Relaxed structures from a DFT study of the reaction MoO2Cl2 → MoO2Cl* + Cl* (dissociative adsorption) on bare Al(111)

They can include metastable forms and reference structures, such as a clean host or a free molecule. Learned potentials proposed many of the starting structures, and made any amorphous part.

A slab (Al64), relaxed in r2SCAN+rVV10 with the first 32 atoms held:
64
Lattice="11.281 0 0 -5.6405 9.7696 0 0 0 27.5" pbc="T T F"
Al 0 1.628 6
Al 2.82 1.628 6
Al 5.641 1.628 6
Al 8.461 1.628 6
Al -1.41 4.071 6
Al 1.41 4.071 6
Al 4.23 4.071 6
Al 7.051 4.071 6
Al -2.82 6.513 6
Al 0 6.513 6
Al 2.82 6.513 6
Al 5.641 6.513 6
Al -4.23 8.956 6
Al -1.41 8.956 6
Al 1.41 8.956 6
Al 4.23 8.956 6
Al 1.41 0.814 8.303
Al 4.23 0.814 8.303
Al 7.051 0.814 8.303
Al 9.871 0.814 8.303
Al 0 3.257 8.303
Al 2.82 3.257 8.303
Al 5.64 3.257 8.303
Al 8.461 3.257 8.303
Al -1.41 5.699 8.303
Al 1.41 5.699 8.303
Al 4.23 5.699 8.303
Al 7.051 5.699 8.303
Al -2.82 8.141 8.303
Al 0 8.141 8.303
Al 2.82 8.141 8.303
Al 5.641 8.141 8.303
Al 0 0.002 10.587
Al 2.82 -0.001 10.588
Al 5.639 0 10.587
Al 8.46 0.001 10.586
Al 1.411 2.442 10.586
Al 4.231 2.441 10.587
Al 7.05 2.443 10.587
Al 9.869 2.443 10.587
Al -2.821 4.886 10.587
Al 0 4.883 10.586
Al 2.821 4.885 10.586
Al 5.641 4.884 10.587
Al -4.23 7.327 10.587
Al -1.411 7.327 10.587
Al 1.409 7.328 10.586
Al 4.231 7.329 10.586
Al -0.001 1.629 12.903
Al 2.821 1.628 12.905
Al 5.641 1.628 12.903
Al 8.46 1.629 12.905
Al -1.411 4.069 12.906
Al 1.41 4.07 12.901
Al 4.23 4.071 12.905
Al 7.051 4.071 12.903
Al -2.821 6.514 12.903
Al -0.001 6.513 12.903
Al 2.82 6.514 12.9
Al 5.641 6.514 12.901
Al -4.23 8.955 12.907
Al -1.409 8.956 12.903
Al 1.409 8.956 12.903
Al 4.23 8.957 12.899

A slab (Al64Cl2MoO2), relaxed in r2SCAN+rVV10 with the first 32 atoms held:
69
Lattice="11.281 0 0 -5.6405 9.7696 0 0 0 27.5" pbc="T T F"
Al 0 1.628 6
Al 2.82 1.628 6
Al 5.641 1.628 6
Al 8.461 1.628 6
Al -1.41 4.071 6
Al 1.41 4.071 6
Al 4.23 4.071 6
Al 7.051 4.071 6
Al -2.82 6.513 6
Al 0 6.513 6
Al 2.82 6.513 6
Al 5.641 6.513 6
Al -4.23 8.956 6
Al -1.41 8.956 6
Al 1.41 8.956 6
Al 4.23 8.956 6
Al 1.41 0.814 8.303
Al 4.23 0.814 8.303
Al 7.051 0.814 8.303
Al 9.871 0.814 8.303
Al 0 3.257 8.303
Al 2.82 3.257 8.303
Al 5.64 3.257 8.303
Al 8.461 3.257 8.303
Al -1.41 5.699 8.303
Al 1.41 5.699 8.303
Al 4.23 5.699 8.303
Al 7.051 5.699 8.303
Al -2.82 8.141 8.303
Al 0 8.141 8.303
Al 2.82 8.141 8.303
Al 5.641 8.141 8.303
Al 7.056 2.391 10.51
Al 5.58 4.907 10.536
Al 0.006 0.015 10.579
Al 2.817 0.023 10.579
Al -1.384 2.473 10.574
Al 1.412 2.464 10.623
Al 4.236 2.465 10.621
Al -2.744 4.894 10.568
Al -0.002 4.872 10.624
Al 2.827 4.864 10.621
Al -4.225 7.339 10.598
Al -1.423 7.334 10.588
Al 1.404 7.312 10.597
Al 4.231 7.338 10.574
Al 2.834 9.737 10.562
Al -0.006 9.753 10.582
Al 7.013 4.045 12.559
Al 8.49 1.567 12.764
Al 5.664 1.581 12.928
Al -0.033 1.703 12.936
Al 2.825 1.714 12.91
Al -0.079 6.48 12.922
Al 2.805 6.502 12.884
Al 5.636 6.54 12.88
Al -2.907 6.586 12.95
Al 1.395 8.927 12.897
Al 4.236 8.95 12.898
Al -1.428 8.972 12.907
Al -4.243 9.058 12.883
Al 1.365 4.105 13
Al -1.606 4.088 13.437
Al 4.211 4.205 13.634
O 5.805 3.247 13.734
Mo 7.106 5.174 14.854
O 8.656 4.178 14.962
Cl 4.768 5.002 15.787
Cl -3.662 7.138 15.967

A slab (Al64Cl2MoO2), relaxed in r2SCAN+rVV10 with the first 32 atoms held:
69
Lattice="11.281 0 0 -5.6405 9.7696 0 0 0 27.5" pbc="T T F"
Al 0 1.628 6
Al 2.82 1.628 6
Al 5.641 1.628 6
Al 8.461 1.628 6
Al -1.41 4.071 6
Al 1.41 4.071 6
Al 4.23 4.071 6
Al 7.051 4.071 6
Al -2.82 6.513 6
Al 0 6.513 6
Al 2.82 6.513 6
Al 5.641 6.513 6
Al -4.23 8.956 6
Al -1.41 8.956 6
Al 1.41 8.956 6
Al 4.23 8.956 6
Al 1.41 0.814 8.303
Al 4.23 0.814 8.303
Al 7.051 0.814 8.303
Al 9.871 0.814 8.303
Al 0 3.257 8.303
Al 2.82 3.257 8.303
Al 5.64 3.257 8.303
Al 8.461 3.257 8.303
Al -1.41 5.699 8.303
Al 1.41 5.699 8.303
Al 4.23 5.699 8.303
Al 7.051 5.699 8.303
Al -2.82 8.141 8.303
Al 0 8.141 8.303
Al 2.82 8.141 8.303
Al 5.641 8.141 8.303
Al -0.026 4.917 10.542
Al 2.86 4.911 10.504
Al -0.002 0.007 10.605
Al 8.44 0.007 10.574
Al 1.412 2.398 10.583
Al 4.191 2.408 10.609
Al 7.02 2.424 10.576
Al 9.881 2.409 10.629
Al 5.649 4.886 10.573
Al 8.443 4.87 10.568
Al -4.221 7.311 10.569
Al -1.392 7.286 10.6
Al 1.386 7.313 10.593
Al 4.24 7.34 10.562
Al -2.804 9.76 10.59
Al -0.008 9.753 10.616
Al 1.476 4.139 12.625
Al -1.524 4.068 12.816
Al 4.245 4.12 12.846
Al 2.86 6.566 12.831
Al 8.354 1.598 12.9
Al 6.987 4.037 12.897
Al -2.847 6.498 12.898
Al 5.655 6.547 12.886
Al -1.354 8.818 12.908
Al 1.398 8.909 12.911
Al -4.181 8.955 12.879
Al 4.217 8.997 12.854
Al 5.474 1.607 12.977
Al -0.067 1.726 13.254
Al 0.027 6.364 13.495
O 1.465 0.79 13.701
Al 2.805 1.989 13.829
Mo -0.113 3.93 14.954
Cl 0.791 6.141 15.726
Cl 2.072 2.908 15.825
O -1.563 3.633 15.75

A slab (Al64Cl2MoO2), relaxed in r2SCAN+rVV10 with the first 32 atoms held:
69
Lattice="11.281 0 0 -5.6405 9.7696 0 0 0 27.5" pbc="T T F"
Al 0 1.628 6
Al 2.82 1.628 6
Al 5.641 1.628 6
Al 8.461 1.628 6
Al -1.41 4.071 6
Al 1.41 4.071 6
Al 4.23 4.071 6
Al 7.051 4.071 6
Al -2.82 6.513 6
Al 0 6.513 6
Al 2.82 6.513 6
Al 5.641 6.513 6
Al -4.23 8.956 6
Al -1.41 8.956 6
Al 1.41 8.956 6
Al 4.23 8.956 6
Al 1.41 0.814 8.303
Al 4.23 0.814 8.303
Al 7.051 0.814 8.303
Al 9.871 0.814 8.303
Al 0 3.257 8.303
Al 2.82 3.257 8.303
Al 5.64 3.257 8.303
Al 8.461 3.257 8.303
Al -1.41 5.699 8.303
Al 1.41 5.699 8.303
Al 4.23 5.699 8.303
Al 7.051 5.699 8.303
Al -2.82 8.141 8.303
Al 0 8.141 8.303
Al 2.82 8.141 8.303
Al 5.641 8.141 8.303
Al 2.843 4.894 10.532
Al 11.277 0.004 10.598
Al -1.382 2.407 10.629
Al 1.395 2.425 10.605
Al 4.235 2.424 10.566
Al 7.057 2.432 10.568
Al -0.003 4.911 10.558
Al 5.643 4.878 10.583
Al 8.439 4.888 10.555
Al -1.392 7.29 10.595
Al 1.392 7.308 10.597
Al 4.232 7.323 10.571
Al 7.051 7.32 10.576
Al -2.821 9.76 10.589
Al 0.009 9.755 10.569
Al 2.81 9.768 10.574
Al 1.49 4.111 12.75
Al -1.525 4.098 12.759
Al -1.371 8.895 12.84
Al 2.881 1.641 12.939
Al 5.639 1.608 12.896
Al 8.438 1.61 12.902
Al 4.256 4.058 12.881
Al 7.008 4.057 12.885
Al -2.864 6.528 12.897
Al 2.861 6.533 12.853
Al 5.634 6.51 12.904
Al -4.259 8.929 12.906
Al 1.418 8.935 12.882
Al 4.209 8.977 12.861
Al -0.063 1.805 13.347
Al -0.007 6.456 13.278
O 1.436 0.804 13.677
Mo -0.341 4.107 15.003
Cl 0.353 6.425 15.602
Cl 1.761 3.317 15.804
O -1.737 3.688 15.832

A slab (Al64Cl2MoO2), relaxed in r2SCAN+rVV10 with the first 32 atoms held:
69
Lattice="11.281 0 0 -5.6405 9.7696 0 0 0 27.5" pbc="T T F"
Al 0 1.628 6
Al 2.82 1.628 6
Al 5.64 1.628 6
Al 8.461 1.628 6
Al -1.41 4.071 6
Al 1.41 4.071 6
Al 4.23 4.071 6
Al 7.051 4.071 6
Al -2.82 6.513 6
Al 0 6.513 6
Al 2.82 6.513 6
Al 5.64 6.513 6
Al -4.23 8.956 6
Al -1.41 8.956 6
Al 1.41 8.956 6
Al 4.23 8.956 6
Al 1.41 0.814 8.303
Al 4.23 0.814 8.303
Al 7.051 0.814 8.303
Al 9.871 0.814 8.303
Al 0 3.257 8.303
Al 2.82 3.257 8.303
Al 5.64 3.257 8.303
Al 8.461 3.257 8.303
Al -1.41 5.699 8.303
Al 1.41 5.699 8.303
Al 4.23 5.699 8.303
Al 7.051 5.699 8.303
Al -2.82 8.141 8.303
Al 0 8.141 8.303
Al 2.82 8.141 8.303
Al 5.64 8.141 8.303
Al 4.214 2.476 10.491
Al 0.095 9.715 10.471
Al -2.859 9.767 10.49
Al -0.003 0.005 10.639
Al 8.459 0.018 10.62
Al 9.853 2.444 10.6
Al 1.389 2.454 10.599
Al -0.01 4.9 10.601
Al 2.814 4.884 10.639
Al 5.627 4.883 10.623
Al 8.452 4.89 10.6
Al -4.236 7.34 10.623
Al 1.394 7.32 10.62
Al 4.225 7.33 10.575
Al 7.033 2.433 10.67
Al -1.411 7.348 10.672
Al 4.392 0.717 12.462
Al -1.372 4.048 12.936
Al 2.798 6.544 12.876
Al 5.607 6.531 12.909
Al 1.257 9.044 12.934
Al 4.194 8.959 12.876
Al 0.02 1.626 12.984
Al 8.478 1.65 13.013
Al 4.264 3.761 12.97
Al 1.422 4.055 12.984
Al 7.049 4.118 12.974
Al -2.863 6.491 12.975
Al -0.011 6.488 13.015
Al -3.945 9.081 12.97
O 1.388 0.849 13.882
O 2.779 3.258 13.882
Al 6.026 1.896 14.15
Al -1.45 8.486 14.154
Mo 3.336 1.331 14.548
Cl 5.112 2.199 16.176
Cl -2.171 9.13 16.177

A slab (Al64Cl2MoO2, net moment 2.4 μB), relaxed in r2SCAN+rVV10 with the first 32 atoms held:
69
Lattice="11.281 0 0 -5.6405 9.7696 0 0 0 27.5" pbc="T T F"
Al 0 1.628 6
Al 2.82 1.628 6
Al 5.64 1.628 6
Al 8.461 1.628 6
Al -1.41 4.071 6
Al 1.41 4.071 6
Al 4.23 4.071 6
Al 7.051 4.071 6
Al -2.82 6.513 6
Al 0 6.513 6
Al 2.82 6.513 6
Al 5.64 6.513 6
Al -4.23 8.956 6
Al -1.41 8.956 6
Al 1.41 8.956 6
Al 4.23 8.956 6
Al 1.41 0.814 8.303
Al 4.23 0.814 8.303
Al 7.051 0.814 8.303
Al 9.871 0.814 8.303
Al 0 3.257 8.303
Al 2.82 3.257 8.303
Al 5.64 3.257 8.303
Al 8.461 3.257 8.303
Al -1.41 5.699 8.303
Al 1.41 5.699 8.303
Al 4.23 5.699 8.303
Al 7.051 5.699 8.303
Al -2.82 8.141 8.303
Al 0 8.141 8.303
Al 2.82 8.141 8.303
Al 5.64 8.141 8.303
Al 4.219 2.47 10.523
Al 0.061 9.734 10.478
Al -2.849 9.767 10.524
Al 8.437 0.022 10.623
Al 11.272 0.01 10.627
Al 9.855 2.443 10.589
Al 1.396 2.451 10.607
Al -0.009 4.899 10.589
Al 2.807 4.888 10.628
Al 5.633 4.891 10.599
Al 8.459 4.886 10.583
Al 1.379 7.337 10.623
Al 4.207 7.34 10.567
Al 7.042 7.331 10.598
Al 7.033 2.434 10.66
Al -1.412 7.346 10.659
Al 4.379 0.73 12.534
Al 4.269 3.92 12.935
Al -1.356 4.04 12.917
Al 7.064 4.134 12.937
Al -2.869 6.471 12.937
Al 5.599 6.538 12.889
Al 2.786 6.567 12.865
Al -4.081 8.997 12.933
Al 4.169 8.96 12.865
Al 0.042 1.617 12.968
Al 8.518 1.649 12.988
Al 1.44 4.044 12.968
Al 0.011 6.456 12.987
Al 1.184 9.087 12.981
O 1.36 0.768 13.89
O 2.832 3.33 13.895
Al 6.082 1.954 14.094
Al -1.473 8.412 14.09
Mo 3.21 1.41 14.657
Cl 5.112 2.275 16.115
Cl -2.232 9.101 16.11

A slab (Al64Cl2MoO2), relaxed in r2SCAN+rVV10 with the first 32 atoms held:
69
Lattice="11.281 0 0 -5.6405 9.7696 0 0 0 27.5" pbc="T T F"
Al 0 1.628 6
Al 2.82 1.628 6
Al 5.641 1.628 6
Al 8.461 1.628 6
Al -1.41 4.071 6
Al 1.41 4.071 6
Al 4.23 4.071 6
Al 7.051 4.071 6
Al -2.82 6.513 6
Al 0 6.513 6
Al 2.82 6.513 6
Al 5.641 6.513 6
Al -4.23 8.956 6
Al -1.41 8.956 6
Al 1.41 8.956 6
Al 4.23 8.956 6
Al 1.41 0.814 8.303
Al 4.23 0.814 8.303
Al 7.051 0.814 8.303
Al 9.871 0.814 8.303
Al 0 3.257 8.303
Al 2.82 3.257 8.303
Al 5.64 3.257 8.303
Al 8.461 3.257 8.303
Al -1.41 5.699 8.303
Al 1.41 5.699 8.303
Al 4.23 5.699 8.303
Al 7.051 5.699 8.303
Al -2.82 8.141 8.303
Al 0 8.141 8.303
Al 2.82 8.141 8.303
Al 5.641 8.141 8.303
Al 2.796 0.031 10.599
Al 11.265 0.016 10.58
Al -1.398 2.449 10.561
Al 4.209 2.426 10.614
Al 1.436 2.466 10.633
Al 7.063 2.453 10.554
Al 0.027 4.866 10.58
Al 2.796 4.873 10.579
Al 5.632 4.882 10.56
Al 8.451 4.88 10.56
Al -1.419 7.303 10.557
Al 1.404 7.345 10.583
Al 4.23 7.345 10.569
Al 7.027 7.335 10.551
Al 0.004 9.76 10.58
Al 2.787 9.765 10.608
Al 5.761 1.715 12.837
Al 8.559 1.693 12.85
Al 4.235 4.107 12.837
Al -2.889 6.456 12.817
Al 2.852 6.547 12.809
Al -1.56 8.811 12.817
Al 0.057 1.641 12.887
Al -1.393 4.087 12.855
Al 7.066 4.1 12.868
Al 0.011 6.464 12.869
Al 5.626 6.535 12.88
Al -4.295 8.95 12.859
Al 4.224 8.985 12.902
Al 2.889 1.626 13.273
Al 1.437 4.083 13.259
Al 1.529 9.047 13.371
O -0.021 8.093 13.688
Mo 4.876 0.419 14.738
O 3.39 1.399 15.021
Cl 1.339 4.338 15.431
Cl 1.375 9.553 15.759

A slab (Al64Cl2MoO2), relaxed in r2SCAN+rVV10 with the first 32 atoms held:
69
Lattice="11.281 0 0 -5.6405 9.7696 0 0 0 27.5" pbc="T T F"
Al 0 1.628 6
Al 2.82 1.628 6
Al 5.641 1.628 6
Al 8.461 1.628 6
Al -1.41 4.071 6
Al 1.41 4.071 6
Al 4.23 4.071 6
Al 7.051 4.071 6
Al -2.82 6.513 6
Al 0 6.513 6
Al 2.82 6.513 6
Al 5.641 6.513 6
Al -4.23 8.956 6
Al -1.41 8.956 6
Al 1.41 8.956 6
Al 4.23 8.956 6
Al 1.41 0.814 8.303
Al 4.23 0.814 8.303
Al 7.051 0.814 8.303
Al 9.871 0.814 8.303
Al 0 3.257 8.303
Al 2.82 3.257 8.303
Al 5.64 3.257 8.303
Al 8.461 3.257 8.303
Al -1.41 5.699 8.303
Al 1.41 5.699 8.303
Al 4.23 5.699 8.303
Al 7.051 5.699 8.303
Al -2.82 8.141 8.303
Al 0 8.141 8.303
Al 2.82 8.141 8.303
Al 5.641 8.141 8.303
Al 1.413 7.327 10.55
Al -0.003 0.011 10.572
Al 5.63 0.003 10.61
Al 8.453 0.007 10.572
Al 4.215 2.428 10.609
Al 7.051 2.447 10.57
Al 9.866 2.445 10.566
Al 1.422 2.454 10.612
Al 0.02 4.856 10.574
Al 2.799 4.863 10.557
Al 5.642 4.877 10.554
Al 8.454 4.881 10.563
Al -1.421 7.331 10.59
Al 4.244 7.338 10.553
Al 7.037 7.333 10.553
Al 2.838 0.008 10.669
Al 4.232 4.092 12.828
Al 0.005 6.41 12.835
Al -2.877 6.484 12.832
Al 2.874 6.515 12.764
Al -0.032 1.633 12.869
Al 8.482 1.642 12.891
Al 5.71 1.707 12.895
Al -1.43 4.057 12.857
Al 7.063 4.099 12.868
Al 5.633 6.522 12.873
Al -4.3 8.944 12.863
Al 1.447 8.996 12.942
Al 4.204 8.963 12.89
Al 2.746 1.67 13.075
Al 1.414 4.099 13.208
Al -1.505 8.858 13.159
O 0.083 8.018 13.636
O 3.019 1.643 14.919
Mo 4.591 0.839 14.981
Cl 1.286 4.474 15.365
Cl 5.981 0.123 16.624

A slab (Al64Cl2MoO2), relaxed in r2SCAN+rVV10 with the first 32 atoms held:
69
Lattice="11.281 0 0 -5.6405 9.7696 0 0 0 27.5" pbc="T T F"
Al 0 1.628 6
Al 2.82 1.628 6
Al 5.641 1.628 6
Al 8.461 1.628 6
Al -1.41 4.071 6
Al 1.41 4.071 6
Al 4.23 4.071 6
Al 7.051 4.071 6
Al -2.82 6.513 6
Al 0 6.513 6
Al 2.82 6.513 6
Al 5.641 6.513 6
Al -4.23 8.956 6
Al -1.41 8.956 6
Al 1.41 8.956 6
Al 4.23 8.956 6
Al 1.41 0.814 8.303
Al 4.23 0.814 8.303
Al 7.051 0.814 8.303
Al 9.871 0.814 8.303
Al 0 3.257 8.303
Al 2.82 3.257 8.303
Al 5.64 3.257 8.303
Al 8.461 3.257 8.303
Al -1.41 5.699 8.303
Al 1.41 5.699 8.303
Al 4.23 5.699 8.303
Al 7.051 5.699 8.303
Al -2.82 8.141 8.303
Al 0 8.141 8.303
Al 2.82 8.141 8.303
Al 5.641 8.141 8.303
Al 2.802 0.007 10.597
Al 5.645 0.011 10.637
Al 8.428 0.001 10.592
Al 11.27 0.009 10.565
Al -1.393 2.446 10.559
Al 4.237 2.438 10.595
Al 1.435 2.465 10.618
Al 7.062 2.453 10.553
Al 0.025 4.868 10.579
Al 2.79 4.87 10.582
Al 5.63 4.888 10.561
Al 8.452 4.878 10.56
Al -1.424 7.311 10.559
Al 4.221 7.337 10.57
Al 7.022 7.332 10.552
Al 1.396 7.354 10.584
Al 8.554 1.688 12.832
Al 4.236 4.104 12.842
Al -2.905 6.443 12.821
Al 2.831 6.543 12.813
Al 0.063 1.633 12.876
Al 5.746 1.791 12.905
Al -1.374 4.085 12.854
Al 7.075 4.11 12.872
Al 0.008 6.487 12.874
Al 5.61 6.521 12.888
Al -1.653 8.793 12.867
Al -4.33 8.935 12.874
Al 4.225 8.982 12.874
Al 2.951 1.554 12.985
Al 1.456 4.049 13.246
Al 1.52 9.034 13.268
O -0.072 8.153 13.663
Mo 4.836 0.423 14.858
Cl 1.463 4.205 15.421
Cl 1.44 9.589 15.643
O 3.781 1.296 15.822

A slab (Al64Cl2MoO2), relaxed in r2SCAN+rVV10 with the first 32 atoms held:
69
Lattice="11.281 0 0 -5.6405 9.7696 0 0 0 27.5" pbc="T T F"
Al 0 1.628 6
Al 2.82 1.628 6
Al 5.64 1.628 6
Al 8.461 1.628 6
Al -1.41 4.071 6
Al 1.41 4.071 6
Al 4.23 4.071 6
Al 7.051 4.071 6
Al -2.82 6.513 6
Al 0 6.513 6
Al 2.82 6.513 6
Al 5.64 6.513 6
Al -4.23 8.956 6
Al -1.41 8.956 6
Al 1.41 8.956 6
Al 4.23 8.956 6
Al 1.41 0.814 8.303
Al 4.23 0.814 8.303
Al 7.051 0.814 8.303
Al 9.871 0.814 8.303
Al 0 3.257 8.303
Al 2.82 3.257 8.303
Al 5.64 3.257 8.303
Al 8.461 3.257 8.303
Al -1.41 5.699 8.303
Al 1.41 5.699 8.303
Al 4.23 5.699 8.303
Al 7.051 5.699 8.303
Al -2.82 8.141 8.303
Al 0 8.141 8.303
Al 2.82 8.141 8.303
Al 5.64 8.141 8.303
Al 1.439 7.34 10.538
Al 5.657 0.028 10.601
Al 8.484 0.019 10.578
Al 4.262 2.432 10.606
Al 7.033 2.433 10.596
Al 9.859 2.449 10.562
Al 1.398 2.478 10.568
Al 0.033 4.86 10.577
Al 2.801 4.866 10.579
Al 5.641 4.889 10.562
Al 8.456 4.883 10.565
Al -4.225 7.344 10.602
Al -1.405 7.306 10.56
Al 4.242 7.347 10.568
Al -5.603 9.767 10.607
Al -2.825 9.756 10.583
Al -0.095 1.702 12.837
Al 2.725 1.722 12.801
Al 4.229 4.123 12.831
Al 0.071 6.459 12.778
Al 5.615 6.536 12.842
Al 2.841 6.552 12.846
Al -1.253 8.814 12.844
Al 8.405 1.642 12.9
Al -1.448 4.085 12.865
Al 7.018 4.065 12.888
Al -2.844 6.44 12.9
Al 1.475 8.966 12.857
Al 4.248 8.989 12.9
Al 5.599 1.652 13.285
Al 1.395 4.107 13.282
Al -4.326 9.051 13.346
O -2.792 8.083 13.688
Mo 3.592 0.468 14.739
O 5.075 1.46 15.028
Cl 1.417 4.147 15.463
Cl -4.196 9.608 15.729

A slab (Al64), relaxed in r2SCAN+rVV10 with the first 32 atoms held:
64
Lattice="11.281 0 0 -5.6405 9.7696 0 0 0 22.5" pbc="T T F"
Al 0 1.628 6
Al 2.82 1.628 6
Al 5.641 1.628 6
Al 8.461 1.628 6
Al -1.41 4.071 6
Al 1.41 4.071 6
Al 4.23 4.071 6
Al 7.051 4.071 6
Al -2.82 6.513 6
Al 0 6.513 6
Al 2.82 6.513 6
Al 5.641 6.513 6
Al -4.23 8.956 6
Al -1.41 8.956 6
Al 1.41 8.956 6
Al 4.23 8.956 6
Al 1.41 0.814 8.303
Al 4.23 0.814 8.303
Al 7.051 0.814 8.303
Al 9.871 0.814 8.303
Al 0 3.257 8.303
Al 2.82 3.257 8.303
Al 5.64 3.257 8.303
Al 8.461 3.257 8.303
Al -1.41 5.699 8.303
Al 1.41 5.699 8.303
Al 4.23 5.699 8.303
Al 7.051 5.699 8.303
Al -2.82 8.141 8.303
Al 0 8.141 8.303
Al 2.82 8.141 8.303
Al 5.641 8.141 8.303
Al 0 0.002 10.587
Al 2.82 -0.001 10.588
Al 5.639 0 10.587
Al 8.46 0.001 10.586
Al 1.411 2.442 10.586
Al 4.231 2.441 10.587
Al 7.05 2.443 10.587
Al 9.869 2.443 10.587
Al -2.821 4.886 10.587
Al 0 4.883 10.586
Al 2.821 4.885 10.586
Al 5.641 4.884 10.587
Al -4.23 7.327 10.587
Al -1.411 7.327 10.587
Al 1.409 7.328 10.586
Al 4.231 7.329 10.586
Al -0.001 1.629 12.903
Al 2.821 1.628 12.905
Al 5.641 1.628 12.903
Al 8.46 1.629 12.905
Al -1.411 4.069 12.905
Al 1.41 4.07 12.901
Al 4.23 4.071 12.905
Al 7.051 4.071 12.902
Al -2.821 6.514 12.903
Al -0.001 6.513 12.903
Al 2.82 6.514 12.9
Al 5.641 6.514 12.901
Al -4.23 8.955 12.907
Al -1.409 8.956 12.902
Al 1.409 8.956 12.903
Al 4.23 8.957 12.899

A slab (Al64Cl2MoO2), relaxed in r2SCAN+rVV10 with the first 32 atoms held:
69
Lattice="11.281 0 0 -5.6405 9.7696 0 0 0 22.5" pbc="T T F"
Al 0 1.628 6
Al 2.82 1.628 6
Al 5.641 1.628 6
Al 8.461 1.628 6
Al -1.41 4.071 6
Al 1.41 4.071 6
Al 4.23 4.071 6
Al 7.051 4.071 6
Al -2.82 6.513 6
Al 0 6.513 6
Al 2.82 6.513 6
Al 5.641 6.513 6
Al -4.23 8.956 6
Al -1.41 8.956 6
Al 1.41 8.956 6
Al 4.23 8.956 6
Al 1.41 0.814 8.303
Al 4.23 0.814 8.303
Al 7.051 0.814 8.303
Al 9.871 0.814 8.303
Al 0 3.257 8.303
Al 2.82 3.257 8.303
Al 5.64 3.257 8.303
Al 8.461 3.257 8.303
Al -1.41 5.699 8.303
Al 1.41 5.699 8.303
Al 4.23 5.699 8.303
Al 7.051 5.699 8.303
Al -2.82 8.141 8.303
Al 0 8.141 8.303
Al 2.82 8.141 8.303
Al 5.641 8.141 8.303
Al 7.056 2.391 10.51
Al 5.58 4.908 10.535
Al 0.007 0.015 10.579
Al 2.817 0.023 10.579
Al -1.384 2.474 10.574
Al 1.413 2.464 10.623
Al 4.236 2.465 10.621
Al -2.744 4.894 10.568
Al -0.002 4.872 10.624
Al 2.827 4.864 10.621
Al -4.225 7.339 10.598
Al -1.423 7.334 10.588
Al 1.404 7.312 10.597
Al 4.231 7.338 10.574
Al 2.835 9.737 10.562
Al -0.005 9.753 10.582
Al 7.014 4.045 12.558
Al 8.49 1.567 12.764
Al 5.664 1.582 12.928
Al -0.033 1.703 12.936
Al 2.826 1.714 12.911
Al -0.08 6.48 12.922
Al 2.805 6.503 12.884
Al 5.635 6.539 12.88
Al 1.395 8.927 12.897
Al 4.236 8.95 12.898
Al -1.428 8.972 12.907
Al -4.243 9.058 12.884
Al 1.365 4.105 13
Al -2.907 6.586 12.951
Al -1.606 4.087 13.436
Al 4.211 4.206 13.634
O 5.806 3.248 13.735
Mo 7.104 5.173 14.853
O 8.654 4.175 14.96
Cl 4.767 5 15.788
Cl -3.662 7.137 15.967

A slab (Al64Cl2MoO2), relaxed in r2SCAN+rVV10 with the first 32 atoms held:
69
Lattice="11.281 0 0 -5.6405 9.7696 0 0 0 22.5" pbc="T T F"
Al 0 1.628 6
Al 2.82 1.628 6
Al 5.641 1.628 6
Al 8.461 1.628 6
Al -1.41 4.071 6
Al 1.41 4.071 6
Al 4.23 4.071 6
Al 7.051 4.071 6
Al -2.82 6.513 6
Al 0 6.513 6
Al 2.82 6.513 6
Al 5.641 6.513 6
Al -4.23 8.956 6
Al -1.41 8.956 6
Al 1.41 8.956 6
Al 4.23 8.956 6
Al 1.41 0.814 8.303
Al 4.23 0.814 8.303
Al 7.051 0.814 8.303
Al 9.871 0.814 8.303
Al 0 3.257 8.303
Al 2.82 3.257 8.303
Al 5.64 3.257 8.303
Al 8.461 3.257 8.303
Al -1.41 5.699 8.303
Al 1.41 5.699 8.303
Al 4.23 5.699 8.303
Al 7.051 5.699 8.303
Al -2.82 8.141 8.303
Al 0 8.141 8.303
Al 2.82 8.141 8.303
Al 5.641 8.141 8.303
Al -0.026 4.917 10.542
Al 2.859 4.911 10.503
Al -0.002 0.007 10.605
Al 8.44 0.007 10.574
Al 1.412 2.397 10.583
Al 4.191 2.407 10.608
Al 7.02 2.424 10.576
Al 9.881 2.41 10.629
Al 5.648 4.886 10.573
Al 8.443 4.87 10.568
Al -4.222 7.311 10.569
Al -1.393 7.286 10.601
Al 1.386 7.313 10.593
Al 4.239 7.34 10.562
Al -2.803 9.76 10.591
Al -0.008 9.752 10.617
Al 1.475 4.139 12.625
Al -1.524 4.069 12.816
Al 4.244 4.119 12.844
Al 2.859 6.566 12.831
Al 8.355 1.598 12.899
Al 6.987 4.037 12.896
Al -2.848 6.499 12.898
Al 5.654 6.547 12.886
Al -1.354 8.818 12.91
Al 1.398 8.908 12.911
Al -4.181 8.956 12.879
Al 4.217 8.997 12.854
Al 5.474 1.607 12.976
Al -0.066 1.728 13.255
Al 0.027 6.364 13.504
O 1.464 0.791 13.701
Al 2.806 1.989 13.83
Mo -0.111 3.935 14.952
O -1.566 3.649 15.745
Cl 0.801 6.139 15.732
Cl 2.073 2.909 15.824
